Relaxed structures from a DFT study of Al on Ge's site in GeO2 (P3121)

They can include metastable forms and reference structures, such as a clean host or a free molecule. Learned potentials proposed many of the starting structures, and made any amorphous part.

A periodic cell (AlGe41O84, charge +1, net moment 2 μB), relaxed in HSEsol:
126
Lattice="-2.4967 4.3243 -11.2902 12.4833 -4.3243 0 -9.9866 -8.6487 0" pbc="T T T"
Ge -6.12 -1.95 -11.289
Ge 1.414 2.366 -11.249
O -9.25 -4.762 -10.794
O 0.746 -4.758 -10.773
O -4.236 -4.731 -10.758
O -6.731 -0.417 -10.772
O -1.73 -0.421 -10.764
O 3.239 -0.427 -10.765
O 8.265 -0.455 -10.627
O -3.82 -7.375 -10.004
O 1.231 -7.376 -9.944
O -6.253 -3.019 -9.928
O -1.26 -3.024 -9.929
O 3.746 -3.016 -9.921
O -3.631 1.317 -9.889
O 1.279 1.313 -9.886
Ge -10.208 -4.324 -9.41
Ge -5.236 -4.311 -9.397
Ge -0.238 -4.317 -9.414
Ge 4.752 -4.328 -9.416
Ge -2.693 -0.022 -9.367
Ge 2.276 -0.013 -9.385
Ge 7.114 0.058 -9.28
O -6.246 -5.624 -8.895
O -1.258 -5.621 -8.894
O 3.733 -5.627 -8.903
O -3.728 -1.315 -8.879
O 1.247 -1.299 -8.866
O -1.221 2.992 -8.931
O 6.178 -1.296 -8.831
O -1.736 -8.199 -8.059
O -9.229 -3.898 -8.05
O -4.25 -3.902 -8.031
O 0.74 -3.902 -8.044
O 5.744 -3.916 -8.049
O -1.693 0.396 -8.012
O 3.282 0.416 -8.038
Ge -6.115 -6.689 -7.529
Ge -1.11 -6.655 -7.517
Ge 3.872 -6.687 -7.537
Ge -3.63 -2.373 -7.508
Ge 1.359 -2.377 -7.511
Ge 6.339 -2.403 -7.481
Ge -1.108 1.953 -7.536
O -4.464 -6.917 -7.041
O 0.514 -6.939 -7.017
O -6.979 -2.592 -7.023
O -1.998 -2.604 -6.983
O 2.991 -2.62 -6.986
O 7.989 -2.582 -7.011
O 0.526 1.748 -7.011
O 0.507 -10.347 -6.202
O -6.961 -6.061 -6.152
O 3.01 -6.05 -6.172
O -1.988 -6.044 -6.158
O -4.497 -1.715 -6.158
O 5.483 -1.765 -6.121
O 0.505 -1.739 -6.141
Ge -3.629 -6.276 -5.653
Ge 1.381 -6.295 -5.654
Ge 8.87 -1.937 -5.658
Ge -8.605 -6.264 -5.646
Ge 6.351 -6.277 -5.65
Ge -1.134 -1.951 -5.63
Ge 3.841 -1.98 -5.619
O 0.735 -4.767 -5.157
O -1.748 -9.057 -5.146
O 3.263 -9.061 -5.125
O -4.258 -4.751 -5.14
O 5.719 -4.747 -5.135
O -1.731 -0.42 -5.092
O 3.235 -0.438 -5.12
O -8.745 -7.334 -4.281
O -3.756 -7.346 -4.296
O 1.25 -7.348 -4.284
O -6.271 -3.028 -4.296
O -1.245 -3.023 -4.266
O 8.752 -2.99 -4.288
O 3.707 -3.031 -4.238
Ge -2.733 -8.642 -3.778
Ge 2.271 -8.644 -3.764
Ge -0.256 -4.356 -3.799
Ge -5.251 -4.326 -3.78
Ge 4.75 -4.336 -3.758
Ge 9.736 -4.308 -3.756
Ge 2.277 0.04 -3.763
O 1.247 -9.944 -3.253
O -6.256 -5.632 -3.25
O 8.672 -5.582 -3.271
O 6.225 -1.289 -3.268
O -1.267 -5.634 -3.243
O 3.732 -5.63 -3.234
O 1.249 -1.267 -3.213
O -6.731 -8.219 -2.392
O -1.754 -8.228 -2.404
O 3.247 -8.232 -2.392
O -4.271 -3.883 -2.419
O 0.778 -3.942 -2.445
O 5.742 -3.893 -2.405
O 10.697 -3.885 -2.365
Ge 1.486 -2.455 -1.999
Ge 1.365 -11.001 -1.889
Ge -6.116 -6.681 -1.877
Ge -1.134 -6.701 -1.878
Ge 3.865 -6.702 -1.874
Ge 6.359 -2.357 -1.912
Ge -3.67 -2.341 -1.924
O 2.988 -11.268 -1.353
O -4.484 -6.912 -1.363
O 0.502 -6.92 -1.365
O 5.501 -6.924 -1.363
O 7.999 -2.566 -1.4
O -2.041 -2.484 -1.402
O 3.016 -2.674 -1.285
O 0.466 -1.716 -0.65
O -4.473 -10.362 -0.536
O 0.509 -10.39 -0.501
O -6.989 -6.053 -0.516
O 3.003 -6.058 -0.514
O -1.989 -6.046 -0.519
O 7.988 -6.033 -0.525
Ge -1.144 -10.565 -0.038
Ge 3.861 -10.61 -0.001
Ge 1.368 -6.283 -0.002
Ge 6.356 -6.279 0.001
Al -1.206 -2.083 0

A periodic cell (AlGe41O84, net moment 1 μB), relaxed in HSEsol:
126
Lattice="-2.4967 4.3243 -11.2902 12.4833 -4.3243 0 -9.9866 -8.6487 0" pbc="T T T"
Ge -3.639 -6.263 -11.277
Ge 1.367 -6.281 -11.288
Ge -1.128 -1.973 -11.284
Ge 3.825 -1.966 -11.272
Al -3.515 2.528 -11.214
O -9.225 -4.752 -10.778
O 0.754 -4.75 -10.767
O -4.259 -4.723 -10.782
O -6.756 -0.424 -10.788
O -1.739 -0.444 -10.772
O 3.226 -0.429 -10.767
O 8.243 -0.34 -10.716
O -3.781 1.27 -10.049
O -3.795 -7.297 -9.896
O 1.254 -7.345 -9.925
O -6.249 -3.008 -9.92
O -1.249 -3.034 -9.917
O 3.718 -3.041 -9.921
O 1.231 1.305 -9.93
Ge -2.779 -0.004 -9.455
Ge -10.219 -4.329 -9.422
Ge -5.232 -4.311 -9.406
Ge -0.229 -4.331 -9.401
Ge 4.758 -4.329 -9.409
Ge 2.246 0.011 -9.402
Ge 7.232 0.05 -9.401
O -6.256 -5.603 -8.886
O -1.247 -5.627 -8.88
O 3.753 -5.634 -8.884
O -3.76 -1.319 -8.902
O 1.24 -1.297 -8.884
O 6.204 -1.258 -8.891
O -1.273 3.032 -8.911
O -9.237 -3.911 -8.053
O 5.755 -3.882 -8.065
O -1.816 0.451 -8.078
O -1.821 -8.195 -7.987
O -4.243 -3.896 -8.04
O 0.764 -3.902 -8.045
O 3.24 0.441 -8.049
Ge 6.357 -2.341 -7.552
Ge -6.131 -6.676 -7.529
Ge -1.144 -6.684 -7.508
Ge 3.865 -6.708 -7.527
Ge -3.623 -2.365 -7.526
Ge 1.375 -2.37 -7.527
Ge -1.159 1.959 -7.55
O -4.503 -6.907 -6.997
O 0.491 -6.935 -7
O -6.988 -2.619 -6.996
O -1.995 -2.602 -6.987
O 3.01 -2.591 -7.01
O 7.995 -2.578 -7.037
O 0.475 1.715 -7.031
O 0.495 -10.381 -6.17
O 2.999 -6.069 -6.168
O -7.014 -6.042 -6.176
O -4.49 -1.722 -6.165
O 0.508 -1.732 -6.167
O 5.515 -1.737 -6.161
O -1.996 -6.017 -6.149
Ge -8.647 -6.294 -5.667
Ge 8.845 -1.963 -5.657
Ge -3.628 -6.276 -5.642
Ge 1.365 -6.292 -5.648
Ge 6.36 -6.283 -5.646
Ge -1.118 -1.967 -5.631
Ge 3.878 -1.951 -5.65
O -1.743 -9.086 -5.111
O 3.216 -9.092 -5.139
O 0.754 -4.756 -5.139
O 5.74 -4.755 -5.13
O -4.247 -4.747 -5.116
O -1.725 -0.428 -5.122
O 3.285 -0.406 -5.146
O -8.752 -7.367 -4.308
O -3.747 -7.346 -4.282
O 1.24 -7.348 -4.276
O 8.723 -3.053 -4.305
O -6.227 -3.005 -4.262
O 3.751 -3.018 -4.287
O -1.224 -3.014 -4.248
Ge 2.248 -8.659 -3.766
Ge -2.736 -8.648 -3.759
Ge -5.239 -4.331 -3.762
Ge -0.201 -4.327 -3.756
Ge 4.762 -4.318 -3.764
Ge 9.778 -4.309 -3.766
Ge 2.273 -0.004 -3.795
O 1.301 -1.346 -3.319
O 1.23 -9.952 -3.235
O -6.256 -5.624 -3.24
O -1.235 -5.613 -3.234
O 3.744 -5.616 -3.244
O -3.668 -1.328 -3.225
O 6.232 -1.294 -3.236
O -6.754 -8.221 -2.413
O -1.751 -8.215 -2.399
O 3.253 -8.227 -2.419
O -4.245 -3.914 -2.389
O 0.792 -3.901 -2.406
O 5.768 -3.901 -2.412
O 10.737 -3.892 -2.387
Ge 1.357 -11.005 -1.858
Ge -6.131 -6.7 -1.882
Ge -1.127 -6.689 -1.878
Ge 3.858 -6.696 -1.892
Ge -3.689 -2.376 -1.86
Ge 1.404 -2.353 -1.902
Ge 6.366 -2.367 -1.878
O 2.996 -11.231 -1.362
O -4.497 -6.93 -1.364
O 0.5 -6.942 -1.351
O 5.493 -6.926 -1.365
O 3.043 -2.606 -1.388
O 8.003 -2.589 -1.363
O -2.016 -2.606 -1.238
O 0.525 -1.654 -0.622
O -4.474 -10.387 -0.505
O 0.492 -10.351 -0.507
O -6.987 -6.052 -0.52
O 3.002 -6.072 -0.52
O 7.964 -6.052 -0.503
O -2.005 -6.033 -0.531
Ge -3.634 -6.283 -0.004
Ge 3.869 -1.961 -0.01

A periodic cell (AlGe41O84, charge -1), relaxed in HSEsol:
126
Lattice="-2.4967 4.3243 -11.2902 12.4833 -4.3243 0 -9.9866 -8.6487 0" pbc="T T T"
Ge -3.628 -6.285 -11.27
Ge -1.139 -1.95 -11.267
O -9.213 -4.755 -10.764
O 0.757 -4.766 -10.764
O -4.252 -4.744 -10.777
O -6.757 -0.432 -10.776
O 3.243 -0.431 -10.786
O 8.237 -0.386 -10.777
O -1.74 -0.431 -10.742
O 1.255 -7.357 -9.924
O -3.761 -7.316 -9.89
O -6.251 -3.022 -9.926
O -1.251 -3.044 -9.923
O 3.737 -3.019 -9.941
O -3.742 1.338 -9.921
O 1.245 1.296 -9.938
Ge -10.219 -4.342 -9.414
Ge -5.228 -4.318 -9.409
Ge -0.23 -4.335 -9.405
Ge 4.758 -4.31 -9.41
Ge 2.264 -0.001 -9.423
Ge 7.273 0.005 -9.445
Ge -2.775 0.051 -9.418
O -6.249 -5.612 -8.883
O -1.247 -5.63 -8.881
O 3.736 -5.604 -8.881
O -3.744 -1.303 -8.899
O 1.251 -1.301 -8.896
O 6.209 -1.256 -8.882
O -1.241 3.021 -8.869
O -9.229 -3.893 -8.056
O 5.744 -3.877 -8.053
O 3.245 0.432 -8.057
O -1.788 -8.22 -8.02
O -4.244 -3.892 -8.045
O 0.761 -3.898 -8.048
O -1.754 0.408 -8.039
Ge 6.37 -2.341 -7.551
Ge -6.127 -6.688 -7.529
Ge -1.145 -6.704 -7.521
Ge 3.859 -6.687 -7.532
Ge -3.62 -2.357 -7.539
Ge 1.369 -2.364 -7.531
Ge -1.141 1.934 -7.524
O -4.502 -6.917 -6.991
O 0.492 -6.929 -7
O -6.989 -2.587 -7.012
O -1.995 -2.61 -7.001
O 3.002 -2.593 -7.011
O 7.991 -2.595 -7.005
O 0.495 1.708 -6.998
O 0.503 -10.385 -6.157
O -6.999 -6.051 -6.171
O 2.992 -6.06 -6.165
O -1.999 -6.042 -6.16
O -4.489 -1.729 -6.17
O 0.501 -1.719 -6.177
O 5.508 -1.729 -6.168
Ge 3.876 -1.955 -5.653
Ge -8.628 -6.295 -5.642
Ge -3.63 -6.275 -5.637
Ge 1.357 -6.284 -5.643
Ge 6.363 -6.284 -5.647
Ge -1.13 -1.959 -5.646
Ge 8.855 -1.964 -5.643
O -1.735 -9.079 -5.113
O 3.239 -9.089 -5.12
O 0.746 -4.754 -5.127
O 5.743 -4.758 -5.122
O -4.245 -4.748 -5.114
O -1.751 -0.432 -5.126
O 3.262 -0.423 -5.133
O -8.734 -7.361 -4.279
O -3.745 -7.35 -4.279
O 1.241 -7.354 -4.282
O -6.259 -3.036 -4.295
O -1.242 -3.029 -4.289
O 3.751 -3.026 -4.296
O 8.723 -3.038 -4.288
Ge 2.253 -8.656 -3.759
Ge -2.724 -8.646 -3.757
Ge 4.76 -4.322 -3.76
Ge 9.735 -4.343 -3.763
Ge 2.266 -0.019 -3.766
Ge -5.226 -4.312 -3.748
Ge -0.215 -4.308 -3.745
O 8.719 -5.639 -3.252
O 1.273 -1.333 -3.269
O 1.236 -9.949 -3.234
O -6.245 -5.621 -3.245
O -1.236 -5.613 -3.238
O 3.738 -5.616 -3.237
O 6.244 -1.293 -3.233
O -6.731 -8.224 -2.409
O -1.739 -8.209 -2.4
O 3.24 -8.217 -2.403
O -4.256 -3.89 -2.386
O 0.806 -3.902 -2.414
O 5.754 -3.893 -2.406
O 10.726 -3.893 -2.414
Ge 1.35 -11.024 -1.871
Ge -6.124 -6.693 -1.887
Ge -1.124 -6.679 -1.875
Ge 3.851 -6.687 -1.876
Ge -3.563 -2.374 -1.87
Ge 6.367 -2.366 -1.873
Ge 1.364 -2.351 -1.848
O 2.991 -11.24 -1.368
O -4.493 -6.926 -1.361
O 5.483 -6.929 -1.365
O -1.965 -2.572 -1.37
O 3.036 -2.594 -1.4
O 8 -2.594 -1.355
O 0.503 -6.922 -1.345
O -4.48 -10.381 -0.508
O 0.494 -10.356 -0.52
O -6.993 -6.062 -0.525
O -1.998 -6.054 -0.515
O 2.993 -6.058 -0.508
O 7.988 -6.042 -0.545
O 0.542 -1.714 -0.515
Ge 3.858 -10.623 -0.001
Ge -3.63 -6.28 0
Ge 6.371 -6.282 -0.02
Ge 3.86 -1.965 -0.017
Al -1.105 -1.916 -0.001
